Relaxed structures from a DFT study of a Si dangling bond (backed by two Si and one Ge) near the interface of HfO2/SiO2 on Si0.75Ge0.25(001) strained to Si

They can include metastable forms and reference structures, such as a clean host or a free molecule. Learned potentials proposed many of the starting structures, and made any amorphous part.

A reaction's end (Ge22H5Hf33O130Si100, charge +1), relaxed in r2SCAN:
290
Lattice="10.8885 0 0 0 10.8885 0 1.0626 -0.3853 38.1647" pbc="T T T"
O 2.848 2.772 0.094
O 8.315 8.143 0.143
Si 4.055 3.869 0.216
Si 9.482 9.277 0.195
Si 1.598 1.754 0.322
Si 2.005 7.063 0.285
Si 4.077 9.396 0.272
Si 7.211 6.984 0.397
Si 7.511 1.809 0.478
Si 9.151 3.579 0.479
Ge 2.834 0.063 1.536
Si 0.252 8.144 1.493
Si 8.524 0.06 1.629
Si 5.686 2.782 1.601
Si 3.079 5.514 1.632
Ge 5.593 8.186 1.624
Ge 8.311 5.394 1.73
Ge 0.071 2.759 1.761
Si 4.303 1.383 2.928
Ge 1.563 4.219 2.985
Si 9.816 6.796 2.953
Si 1.527 9.527 2.962
Ge 7.026 9.621 2.958
Si 6.922 4.097 3.129
Si 4.341 6.813 3.104
Si 9.772 1.3 3.171
Ge 2.938 2.744 4.344
Ge 8.409 8.168 4.335
Si 5.621 0.049 4.363
Si 8.352 2.72 4.422
Si 0.209 5.513 4.426
Si 2.917 8.206 4.363
Si 0.266 -0.04 4.462
Si 5.658 5.48 4.507
Si 6.984 1.371 5.746
Si 1.572 6.858 5.748
Si 1.597 1.375 5.791
Si 4.263 4.111 5.774
Si 9.742 4.103 5.77
Si 7.049 6.84 5.812
Si 9.748 9.523 5.765
Si 4.292 9.557 5.757
Ge 8.367 0.008 7.129
Si 0.218 2.738 7.148
Ge 5.615 2.721 7.132
Si 2.97 0.048 7.155
Ge 2.913 5.486 7.154
Si 8.418 5.482 7.159
Ge 11.073 8.15 7.163
Si 5.666 8.207 7.152
Si 9.75 1.375 8.517
Si 1.548 4.109 8.54
Ge 7.004 4.125 8.519
Si 4.322 6.835 8.528
Ge 1.572 9.572 8.532
Si 4.299 1.373 8.574
Si 9.728 6.803 8.595
Si 7.021 9.54 8.554
Si 5.698 0.034 9.922
Si 11.042 0.001 9.911
Ge 8.369 2.711 9.928
Si 2.953 2.791 9.89
Si 11.099 5.449 9.944
Si 5.645 5.487 9.918
Ge 2.964 8.181 9.947
Si 8.366 8.188 9.945
Si 1.555 1.401 11.134
Si 4.302 4.146 11.316
Si 9.702 4.116 11.277
Si 1.559 6.816 11.319
Si 6.991 6.827 11.286
Si 4.394 9.556 11.276
Si 7.016 1.349 11.373
Si 9.695 9.549 11.361
Ge 2.962 0.074 12.507
Ge 11.039 2.646 12.543
Si 5.723 2.815 12.701
Si 2.965 5.53 12.69
Ge 8.347 5.482 12.697
Si 11.1 8.182 12.691
Si 8.337 -0.002 12.803
Ge 5.668 8.168 12.751
Si 4.158 1.578 13.899
Ge 1.514 4.099 13.863
Si 1.653 9.591 13.9
Si 9.773 1.314 14.087
Si 9.754 6.843 14.094
Si 7.01 4.119 14.183
Si 4.231 6.866 14.187
Ge 7.075 9.467 14.329
H 4.867 0.673 15.081
Si 0.546 0.165 15.326
Si 2.563 2.572 15.261
Si 10.909 5.217 15.265
Si 8.716 2.956 15.351
Si 3.206 8.677 15.393
Si 5.832 5.743 15.476
Si 8.267 7.803 15.645
Si 5.152 10.072 15.636
O 1.587 1.361 15.744
O 9.819 4.094 15.819
O 7.036 6.764 15.899
H 0.819 5.808 16.358
O 3.034 3.332 16.597
O 8.163 2.179 16.673
O 11.183 10.236 16.723
O 2.412 8.577 16.844
O 5.097 5.403 16.885
H 5.394 10.514 17.038
O 8.891 8.068 17.135
Si 1.248 9.345 17.718
O 6.456 3.539 18.029
Si 7.84 2.705 18.18
Si 2.572 3.381 18.159
O 1.048 3.971 18.249
O 10.019 5.901 18.158
Si 5.305 4.644 18.298
Si 9.759 7.484 18.396
O 11.183 8.253 18.421
O 2.668 1.89 18.74
O 9.208 3.461 18.654
O 3.816 4.214 18.81
Si 10.481 4.486 18.834
O 1.978 10.256 18.828
O 7.419 1.488 19.125
O 5.953 5.567 19.452
Si 2.062 0.744 19.699
O 8.964 7.719 19.806
O 11.442 1.247 20.045
O 6.648 10.056 20.14
Si 7.514 0.53 20.419
O 10.708 4.74 20.395
O 9.113 0.25 20.58
O 2.927 0.557 21.037
Si 6.384 5.182 20.976
Si 10.373 1.018 21.216
O 7.824 4.512 21.228
Si 9.178 7.983 21.403
Hf 5.984 8.795 21.493
O 5.274 4.151 21.589
O 6.386 6.657 21.67
O 10.363 8.938 21.728
O 7.064 1.195 21.809
O 3.237 5.742 21.819
O 10.02 2.407 22.048
Hf 9.699 4.449 22.013
O 4.132 8.213 22.016
O 9.304 6.571 22.246
O 7.848 8.575 22.231
O 2.849 3.123 22.32
O 1.537 7.682 22.305
Si 3.878 4.352 22.352
O 11.019 0.263 22.497
Si 3.002 7.172 22.524
O 5.365 10.275 22.742
Hf 3.146 1.019 22.959
O 11.283 4.801 23.306
Hf 0.681 9.217 23.283
O 2.57 9.939 23.445
Hf 7.571 6.636 23.51
Hf 6.569 0.838 23.705
O 4.896 1.951 23.749
O 1.579 1.798 23.886
O 3.828 4.59 24.007
O 6.46 5.002 23.973
Hf 10.424 1.522 24.125
O 8.85 4.853 24.109
O 8.399 1.972 24.16
O 3.337 7.2 24.199
O 5.865 7.613 24.193
Hf 1.836 3.813 24.335
Hf 4.42 9.187 24.297
O 11.453 7.813 24.817
Hf 10.421 6.019 24.9
O 10.626 10.585 24.894
O 8.726 7.444 24.953
Hf 5.027 5.912 25.141
O 6.208 10.136 25.054
O 3.703 0.323 25.21
Hf 7.489 3.595 25.172
O 10.991 3.058 25.416
O 1.372 5.465 25.626
O 6.574 1.659 25.708
Hf 4.533 2.187 25.888
O 2.707 2.995 26.056
O 5.575 4 26.081
Hf 2.145 7.303 26.171
O 3.704 8.759 26.193
O 6.692 6.257 26.474
O 3.749 6.011 26.664
O 8.591 9.756 26.683
O 9.782 5.979 26.771
Hf 6.806 -0.263 26.923
O 1.444 0.761 27.006
Hf 8.288 7.574 26.95
O 1.268 9.104 27.027
Hf 10.509 10.406 26.951
O 7.985 3.743 27.062
Hf 3.006 10.46 27.067
O 9.913 1.439 27.188
Hf 0.927 2.7 27.319
O 4.681 0.87 27.509
O 6.487 8.794 27.716
Hf 6.499 4.902 28.048
O 1.933 6.887 28.229
O 9.962 7.93 28.182
O 7.256 1.117 28.35
O 10.379 3.898 28.361
Hf 8.866 2.48 28.535
O 2.233 3.773 28.477
O 4.896 3.646 28.601
Hf 3.367 5.456 28.65
O 8.011 6.158 28.705
Hf 9.944 5.838 28.913
O 5.214 6.369 29.003
O 2.758 9.705 29.024
O 10.609 10.319 29.033
Hf 0.823 8.497 29.137
Hf 5.589 1.865 29.362
O 0.914 1.851 29.504
Hf 5.758 8.308 29.549
O 7.289 3.456 29.559
O 5.399 10.463 29.812
O 3.721 1.49 30.054
O 11.058 6.922 30.274
O 9.266 1.866 30.431
Hf 2.347 2.951 30.358
O 2.897 5.095 30.537
O 7.375 8.187 30.527
Hf 10.889 0.475 30.743
Hf 3.597 10.344 30.675
O 9.527 4.652 30.893
O 4.392 8.45 31.045
O 0.91 9.347 31.044
O 5.843 2.488 31.394
Hf 7.919 3.228 31.55
O 1.938 0.843 31.759
O 1.045 3.674 31.808
Si 10.566 4.489 32.11
Si 7.7 8.391 32.096
O 3.492 3.364 32.228
O 7.064 4.914 32.228
Hf 11.153 7.853 32.296
O 9.871 0.079 32.435
O 2.382 7.196 32.417
O 9.161 7.83 32.367
O 7.45 9.939 32.467
Hf 2.503 5.169 32.612
Si 4.823 2.585 32.668
O 7.796 1.694 32.791
O 11.223 5.798 32.781
O 6.488 7.577 32.911
O 3.204 9.822 32.856
O 4.254 1.103 33.046
Si 8.397 0.232 33.076
Si 2.741 0.461 33.145
O 4.713 5.927 33.096
Hf 4.044 7.936 33.113
O 9.745 3.571 33.21
Si 6.362 5.923 33.241
O 5.433 3.307 34
O 11.195 8.706 34.09
O 1.918 0.768 34.465
O 2.424 5.172 34.578
O 8.253 0.047 34.702
O 7.175 5.825 34.657
Si 9.968 3.42 34.868
O 3.406 7.589 34.975
O 11.496 2.872 35.213
O 8.78 2.492 35.419
O 9.629 4.899 35.416
O 9.252 7.456 35.402
O 3.479 2.533 35.488
Si 5.106 2.786 35.524
Si 10.753 8.122 35.517
Si 1.946 1.953 35.579
Si 8.481 6.046 35.606
Si 2.429 6.426 35.593
Si 7.795 1.224 35.705
O 6.183 1.553 35.67
O 11.813 6.96 35.893
O 5.442 3.783 36.778
O 10.811 9.202 36.767
O 1.852 1.266 37.048
O 2.844 5.853 37.066
O 7.871 5.971 37.115
O 8.117 0.759 37.214
H 5.796 9.586 37.235
H 10.723 3.642 37.335
O 4.023 7.914 37.97

A reaction's end (Ge22H5Hf33O130Si100, charge +1), relaxed in r2SCAN:
290
Lattice="10.8885 0 0 0 10.8885 0 1.0626 -0.3853 38.1647" pbc="T T T"
O 2.825 2.789 0.096
O 8.29 8.162 0.141
Si 4.036 3.881 0.215
Si 9.464 9.288 0.191
Si 1.577 1.769 0.321
Si 1.985 7.073 0.283
Si 4.052 9.411 0.269
Si 7.189 7 0.393
Si 7.492 1.821 0.476
Si 9.129 3.594 0.476
Ge 2.808 0.077 1.533
Si 0.229 8.153 1.489
Si 8.505 0.073 1.627
Si 5.664 2.792 1.599
Si 3.059 5.527 1.632
Ge 5.57 8.203 1.622
Ge 8.286 5.409 1.726
Ge 0.049 2.775 1.76
Si 4.276 1.395 2.924
Si 9.79 6.81 2.949
Ge 1.54 4.234 2.985
Si 1.5 9.542 2.958
Ge 7.002 9.642 2.956
Si 6.896 4.113 3.124
Si 4.316 6.831 3.103
Si 9.747 1.317 3.169
Ge 2.914 2.756 4.343
Ge 8.381 8.181 4.332
Si 5.593 0.068 4.364
Si 8.325 2.737 4.419
Si 0.181 5.529 4.425
Si 2.889 8.223 4.36
Si 0.239 -0.025 4.458
Si 5.63 5.494 4.504
Si 6.947 1.403 5.747
Si 1.539 6.878 5.747
Si 1.569 1.388 5.787
Si 4.233 4.129 5.772
Si 9.715 4.117 5.768
Si 7.021 6.853 5.809
Si 9.715 9.543 5.758
Si 4.266 9.57 5.752
Ge 8.323 0.026 7.114
Si 2.949 0.063 7.147
Ge 5.589 2.76 7.149
Si 11.078 2.752 7.144
Ge 2.877 5.502 7.147
Si 8.389 5.498 7.159
Si 5.634 8.214 7.152
Ge 11.035 8.173 7.164
Si 9.707 1.386 8.496
Si 1.52 4.123 8.535
Ge 6.987 4.163 8.55
Si 4.294 6.834 8.526
Ge 1.552 9.587 8.52
Si 6.985 9.556 8.544
Si 4.27 1.391 8.57
Si 9.695 6.815 8.594
Si 5.669 0.047 9.916
Si 11.008 0.02 9.874
Ge 8.346 2.719 9.939
Si 2.926 2.812 9.883
Si 11.066 5.461 9.941
Ge 2.929 8.175 9.934
Si 8.329 8.213 9.941
Si 5.61 5.524 9.966
Si 1.478 1.448 11.094
Si 4.307 9.602 11.247
Si 4.293 4.125 11.339
Si 9.652 4.157 11.284
Si 1.536 6.808 11.318
Si 6.951 6.904 11.329
Si 9.695 9.553 11.324
Si 6.982 1.359 11.376
Ge 2.856 0.124 12.446
Ge 11.019 2.701 12.551
Si 5.654 2.749 12.741
Si 2.948 5.515 12.685
Ge 8.28 5.497 12.713
Si 11.066 8.174 12.671
Si 8.358 0.007 12.754
Ge 5.573 8.307 12.838
Ge 1.591 4.03 13.899
Si 1.628 9.572 13.856
Si 4.28 1.289 13.981
Si 9.783 1.31 14.065
Si 9.764 6.8 14.077
Si 6.983 4.076 14.181
Si 4.211 6.837 14.196
Ge 7.228 9.55 14.41
Si 5.033 10.181 14.927
Si 2.659 2.438 15.25
Si 0.541 0.136 15.308
Si 8.716 2.935 15.34
Si 10.944 5.168 15.25
Si 3.199 8.661 15.328
Si 5.84 5.724 15.466
O 1.571 1.33 15.746
Si 8.307 7.758 15.658
O 9.818 4.078 15.799
O 7.035 6.771 15.859
H 0.802 5.807 16.352
O 3.098 3.237 16.583
O 8.181 2.157 16.668
O 11.17 10.207 16.707
O 2.482 8.666 16.817
O 5.122 5.395 16.885
O 8.92 8.013 17.146
H 4.657 0.41 17.676
Si 1.27 9.347 17.697
H 5.332 0.147 17.855
O 6.495 3.534 18.029
Si 2.611 3.339 18.135
Si 7.87 2.686 18.175
O 1.087 3.937 18.218
O 10.06 5.862 18.171
Si 5.332 4.628 18.292
Si 9.813 7.446 18.396
O 11.243 8.204 18.375
O 9.248 3.425 18.646
O 2.693 1.864 18.755
O 3.842 4.186 18.79
Si 10.526 4.441 18.828
O 1.952 10.251 18.841
O 7.444 1.474 19.127
O 5.966 5.551 19.454
Si 2.066 0.733 19.713
O 9.024 7.703 19.804
O 0.567 1.262 20.061
O 6.671 10.047 20.145
Si 7.534 0.522 20.426
O 10.754 4.684 20.392
O 9.133 0.242 20.594
O 2.932 0.535 21.049
Si 6.404 5.169 20.975
Si 10.389 1.014 21.23
O 7.849 4.506 21.224
Si 9.211 7.972 21.403
Hf 6.004 8.783 21.493
O 5.295 4.138 21.594
O 6.404 6.644 21.668
O 10.387 8.935 21.734
O 7.079 1.192 21.811
O 3.259 5.731 21.822
Hf 9.727 4.442 22.007
O 4.151 8.204 22.016
O 10.03 2.398 22.069
O 9.334 6.559 22.246
O 7.873 8.557 22.222
O 2.867 3.112 22.324
O 1.555 7.671 22.311
Si 3.898 4.341 22.355
O 11.04 0.258 22.506
Si 3.021 7.162 22.526
O 5.391 10.262 22.744
Hf 3.158 1.012 22.967
O 11.303 4.795 23.307
Hf 0.701 9.21 23.29
Hf 7.592 6.623 23.504
O 2.59 9.928 23.453
Hf 6.584 0.831 23.708
O 4.912 1.943 23.751
O 1.594 1.793 23.895
O 3.846 4.579 24.01
O 6.478 4.994 23.975
Hf 10.439 1.516 24.134
O 8.868 4.842 24.108
O 8.412 1.96 24.17
O 3.358 7.191 24.201
O 5.886 7.605 24.188
Hf 1.853 3.808 24.339
Hf 4.44 9.178 24.298
O 11.47 7.804 24.821
Hf 10.437 6.01 24.902
O 10.642 10.575 24.898
O 8.741 7.435 24.951
Hf 5.044 5.907 25.141
O 6.221 10.13 25.059
O 3.716 0.321 25.212
Hf 7.506 3.587 25.174
O 11.004 3.058 25.42
O 1.388 5.459 25.63
O 6.586 1.653 25.712
Hf 4.547 2.184 25.89
O 2.721 2.991 26.062
O 5.592 3.996 26.083
Hf 2.161 7.297 26.174
O 3.719 8.755 26.194
O 6.704 6.255 26.475
O 3.766 6.006 26.666
O 8.602 9.751 26.684
O 9.795 5.974 26.772
Hf 6.818 -0.266 26.927
Hf 8.301 7.57 26.948
O 1.454 0.757 27.008
O 1.282 9.1 27.028
Hf 10.52 10.399 26.954
O 7.999 3.74 27.064
Hf 3.017 10.457 27.066
O 9.922 1.434 27.187
Hf 0.939 2.696 27.321
O 4.691 0.867 27.511
O 6.497 8.792 27.718
Hf 6.511 4.899 28.048
O 1.947 6.883 28.23
O 9.976 7.928 28.178
O 7.266 1.113 28.355
O 10.389 3.894 28.363
Hf 8.876 2.475 28.536
O 2.242 3.769 28.48
O 4.906 3.645 28.6
Hf 3.38 5.45 28.651
O 8.023 6.157 28.704
Hf 9.955 5.835 28.912
O 5.225 6.366 29.006
O 2.768 9.703 29.024
O 10.618 10.316 29.035
Hf 0.835 8.494 29.137
Hf 5.596 1.862 29.362
O 0.92 1.848 29.504
Hf 5.763 8.307 29.548
O 7.297 3.452 29.558
O 5.407 10.463 29.815
O 3.727 1.49 30.055
O 11.067 6.921 30.275
O 9.274 1.865 30.433
Hf 2.351 2.949 30.36
O 2.903 5.094 30.538
O 7.38 8.187 30.525
Hf 10.895 0.473 30.744
Hf 3.604 10.345 30.676
O 9.531 4.654 30.89
O 4.397 8.451 31.046
O 0.917 9.346 31.045
O 5.846 2.491 31.394
Hf 7.923 3.229 31.549
O 1.942 0.845 31.758
O 1.046 3.674 31.808
Si 10.568 4.492 32.109
Si 7.704 8.39 32.094
O 3.492 3.363 32.23
O 7.065 4.914 32.225
Hf 11.156 7.853 32.294
O 9.874 0.077 32.436
O 2.384 7.198 32.417
O 9.164 7.828 32.366
O 7.453 9.937 32.467
Hf 2.505 5.17 32.611
Si 4.825 2.587 32.668
O 7.799 1.693 32.788
O 11.225 5.799 32.781
O 6.489 7.576 32.908
O 3.207 9.825 32.857
O 4.257 1.105 33.049
Si 8.399 0.231 33.075
Si 2.744 0.463 33.145
O 4.712 5.927 33.094
Hf 4.046 7.937 33.112
O 9.742 3.576 33.208
Si 6.362 5.923 33.236
O 5.432 3.312 34
O 11.193 8.71 34.087
O 1.916 0.771 34.463
O 2.423 5.175 34.578
O 8.249 0.05 34.701
O 7.171 5.825 34.654
Si 9.962 3.425 34.866
O 3.406 7.591 34.974
O 11.489 2.878 35.209
O 8.773 2.497 35.415
O 9.623 4.903 35.417
O 9.248 7.46 35.399
O 3.473 2.537 35.487
Si 5.1 2.791 35.522
Si 10.748 8.127 35.513
Si 1.94 1.958 35.574
Si 8.475 6.051 35.603
Si 2.425 6.431 35.591
Si 7.789 1.229 35.701
O 6.177 1.558 35.668
O 11.809 6.967 35.891
O 5.431 3.788 36.778
O 10.8 9.208 36.764
O 1.837 1.275 37.045
O 2.836 5.858 37.066
O 7.859 5.983 37.11
O 8.107 0.766 37.212
H 5.769 9.601 37.23
H 10.704 3.653 37.332
O 3.998 7.928 37.969

A reaction's end (Ge22H5Hf33O130Si100, charge +1), relaxed in r2SCAN:
290
Lattice="10.8885 0 0 0 10.8885 0 1.0626 -0.3853 38.1647" pbc="T T T"
O 2.843 2.777 0.095
O 8.312 8.148 0.142
Si 4.052 3.873 0.215
Si 9.48 9.281 0.193
Si 1.594 1.759 0.322
Si 2.003 7.066 0.284
Si 4.073 9.401 0.271
Si 7.207 6.989 0.395
Si 7.508 1.812 0.476
Si 9.147 3.584 0.477
Ge 2.829 0.067 1.534
Si 0.248 8.147 1.49
Si 8.523 0.065 1.627
Si 5.682 2.785 1.6
Si 3.076 5.518 1.632
Ge 5.59 8.192 1.623
Ge 8.305 5.399 1.728
Ge 0.067 2.765 1.759
Si 4.298 1.385 2.926
Ge 1.56 4.224 2.985
Si 9.812 6.8 2.95
Si 1.522 9.532 2.96
Ge 7.024 9.628 2.955
Si 6.918 4.101 3.127
Si 4.338 6.819 3.103
Si 9.769 1.306 3.169
Ge 2.935 2.748 4.342
Ge 8.405 8.172 4.332
Si 5.617 0.054 4.361
Si 8.348 2.725 4.42
Si 0.204 5.519 4.424
Si 2.913 8.211 4.361
Si 0.262 -0.035 4.46
Si 5.653 5.484 4.505
Si 6.976 1.381 5.744
Si 1.568 6.863 5.746
Si 1.594 1.38 5.789
Si 4.258 4.116 5.772
Si 9.738 4.108 5.768
Si 7.046 6.844 5.809
Si 9.743 9.53 5.761
Si 4.291 9.56 5.754
Ge 8.356 0.012 7.121
Si 2.977 0.058 7.149
Si 0.215 2.744 7.144
Ge 5.613 2.734 7.135
Ge 2.905 5.488 7.152
Si 8.413 5.488 7.157
Si 5.657 8.202 7.152
Ge 11.07 8.16 7.16
Si 9.737 1.382 8.502
Si 1.543 4.113 8.542
Ge 6.999 4.142 8.529
Si 4.316 6.827 8.532
Si 7.006 9.547 8.546
Ge 1.582 9.578 8.52
Si 4.294 1.389 8.577
Si 9.726 6.81 8.589
Si 5.692 0.04 9.919
Si 11.053 0.023 9.879
Ge 8.364 2.718 9.923
Si 2.95 2.804 9.9
Si 5.626 5.482 9.944
Si 11.094 5.456 9.942
Ge 2.963 8.18 9.943
Si 8.354 8.195 9.929
Si 1.552 1.405 11.129
Si 9.7 4.118 11.274
Si 1.568 6.806 11.317
Si 6.989 6.84 11.289
Si 9.729 9.541 11.303
Si 4.362 9.583 11.271
Si 7.004 1.366 11.367
Si 4.311 4.118 11.363
Ge 2.931 0.093 12.51
Ge 11.065 2.681 12.545
Si 8.425 0.049 12.726
Si 2.975 5.54 12.712
Ge 8.313 5.457 12.689
Si 11.093 8.176 12.663
Si 5.677 2.736 12.764
Ge 5.644 8.205 12.751
Ge 1.555 4.088 13.902
Si 1.603 9.593 13.881
Si 4.252 1.355 14.048
Si 9.754 6.815 14.043
Si 9.791 1.356 14.085
Si 6.973 4.105 14.184
Si 4.229 6.918 14.209
Ge 7.293 9.382 14.161
Si 2.623 2.515 15.246
Si 0.531 0.171 15.327
Si 8.697 2.973 15.35
Si 10.914 5.209 15.259
Si 3.155 8.717 15.389
H 6.203 10.06 15.447
Si 5.824 5.758 15.476
Si 4.712 10.534 15.605
O 1.595 1.343 15.749
Si 8.316 7.752 15.659
O 9.801 4.112 15.816
O 7.052 6.766 15.886
H 0.775 5.855 16.355
O 3.065 3.294 16.591
O 8.168 2.177 16.671
O 11.161 10.237 16.724
O 2.376 8.565 16.845
O 5.103 5.425 16.891
H 4.786 0.153 17.004
O 8.916 8.046 17.14
Si 1.231 9.352 17.722
O 6.47 3.553 18.018
Si 2.588 3.371 18.144
Si 7.846 2.707 18.178
O 1.061 3.963 18.231
O 10.038 5.895 18.179
Si 5.312 4.65 18.295
Si 9.772 7.474 18.42
O 11.177 8.268 18.453
O 9.22 3.454 18.65
O 2.681 1.892 18.756
O 3.823 4.214 18.8
Si 10.5 4.469 18.836
O 1.973 10.266 18.822
O 7.413 1.497 19.128
O 5.956 5.567 19.456
Si 2.063 0.747 19.703
O 8.956 7.711 19.815
O 11.445 1.254 20.051
O 6.653 10.057 20.142
Si 7.515 0.534 20.419
O 10.727 4.713 20.398
O 9.115 0.255 20.576
O 2.926 0.547 21.042
Si 6.389 5.181 20.978
Si 10.374 1.019 21.219
O 7.831 4.511 21.225
Si 9.177 7.981 21.411
Hf 5.987 8.794 21.492
O 5.279 4.149 21.592
O 6.391 6.654 21.673
O 10.364 8.936 21.728
O 7.066 1.196 21.811
O 3.241 5.738 21.82
Hf 9.705 4.447 22.014
O 4.137 8.21 22.018
O 10.019 2.404 22.056
O 7.849 8.574 22.239
O 2.854 3.118 22.321
O 9.308 6.568 22.251
O 1.54 7.68 22.303
Si 3.882 4.349 22.352
O 11.018 0.26 22.498
Si 3.005 7.169 22.525
O 5.368 10.272 22.743
Hf 3.148 1.016 22.962
O 11.286 4.8 23.308
Hf 0.683 9.214 23.283
O 2.572 9.935 23.449
Hf 7.572 6.632 23.514
Hf 6.572 0.835 23.707
O 4.899 1.948 23.751
O 1.58 1.795 23.887
O 3.831 4.586 24.008
O 6.462 4.998 23.975
Hf 10.426 1.519 24.128
O 8.853 4.848 24.111
O 8.4 1.967 24.164
O 3.339 7.196 24.199
O 5.867 7.609 24.197
Hf 1.838 3.81 24.336
Hf 4.423 9.183 24.298
O 11.456 7.809 24.816
Hf 10.423 6.015 24.902
O 10.629 10.581 24.895
O 8.728 7.441 24.956
Hf 5.028 5.908 25.143
O 6.209 10.133 25.055
O 3.705 0.321 25.211
Hf 7.491 3.591 25.174
O 10.992 3.057 25.417
O 1.374 5.462 25.628
O 6.575 1.656 25.71
Hf 4.535 2.185 25.889
O 2.708 2.992 26.057
O 5.577 3.997 26.084
Hf 2.146 7.3 26.172
O 3.705 8.757 26.193
O 6.694 6.254 26.475
O 3.751 6.009 26.666
O 8.592 9.754 26.685
O 9.784 5.977 26.773
Hf 6.806 -0.265 26.925
O 1.444 0.759 27.007
Hf 8.289 7.572 26.952
O 1.269 9.102 27.027
Hf 10.51 10.403 26.952
O 7.987 3.741 27.064
Hf 3.006 10.458 27.067
O 9.913 1.437 27.188
Hf 0.928 2.698 27.32
O 4.682 0.867 27.51
O 6.487 8.792 27.716
Hf 6.5 4.899 28.05
O 1.933 6.885 28.229
O 9.963 7.928 28.183
O 7.257 1.114 28.352
O 10.38 3.895 28.362
Hf 8.867 2.477 28.536
O 2.234 3.771 28.477
O 4.897 3.645 28.603
Hf 3.368 5.454 28.651
O 8.013 6.157 28.706
Hf 9.945 5.836 28.914
O 5.215 6.367 29.005
O 2.759 9.703 29.024
O 10.61 10.317 29.033
Hf 0.824 8.495 29.137
Hf 5.59 1.863 29.363
O 0.914 1.849 29.504
Hf 5.758 8.307 29.549
O 7.29 3.454 29.56
O 5.399 10.461 29.814
O 3.721 1.488 30.055
O 11.059 6.921 30.275
O 9.267 1.865 30.432
Hf 2.347 2.95 30.359
O 2.896 5.094 30.538
O 7.375 8.187 30.526
Hf 10.89 0.473 30.744
Hf 3.597 10.343 30.676
O 9.527 4.651 30.893
O 4.391 8.449 31.045
O 0.912 9.346 31.045
O 5.843 2.487 31.395
Hf 7.919 3.227 31.551
O 1.938 0.843 31.759
O 1.045 3.672 31.809
Si 10.566 4.489 32.11
Si 7.701 8.39 32.096
O 3.492 3.363 32.229
O 7.064 4.913 32.228
Hf 11.153 7.852 32.295
O 9.871 0.077 32.436
O 2.382 7.196 32.417
O 9.161 7.829 32.367
O 7.45 9.938 32.468
Hf 2.503 5.168 32.613
Si 4.823 2.585 32.669
O 7.796 1.693 32.791
O 11.223 5.797 32.781
O 6.487 7.576 32.91
O 3.204 9.823 32.856
O 4.254 1.103 33.048
Si 8.397 0.231 33.076
Si 2.741 0.461 33.146
O 4.712 5.926 33.096
Hf 4.044 7.935 33.113
O 9.744 3.572 33.21
Si 6.362 5.923 33.24
O 5.433 3.308 34
O 11.195 8.706 34.089
O 1.918 0.768 34.465
O 2.423 5.173 34.579
O 8.252 0.047 34.702
O 7.174 5.825 34.656
Si 9.967 3.421 34.868
O 3.405 7.589 34.975
O 11.495 2.874 35.211
O 8.78 2.492 35.419
O 9.627 4.899 35.417
O 9.251 7.457 35.401
O 3.478 2.534 35.488
Si 5.105 2.787 35.524
Si 10.752 8.123 35.516
Si 1.945 1.955 35.578
Si 8.48 6.047 35.605
Si 2.427 6.427 35.593
Si 7.794 1.225 35.705
O 6.182 1.555 35.669
O 11.812 6.962 35.894
O 5.44 3.784 36.778
O 10.809 9.204 36.765
O 1.849 1.269 37.047
O 2.843 5.854 37.066
O 7.868 5.976 37.113
O 8.115 0.76 37.214
H 5.791 9.592 37.234
H 10.72 3.646 37.333
O 4.02 7.918 37.969
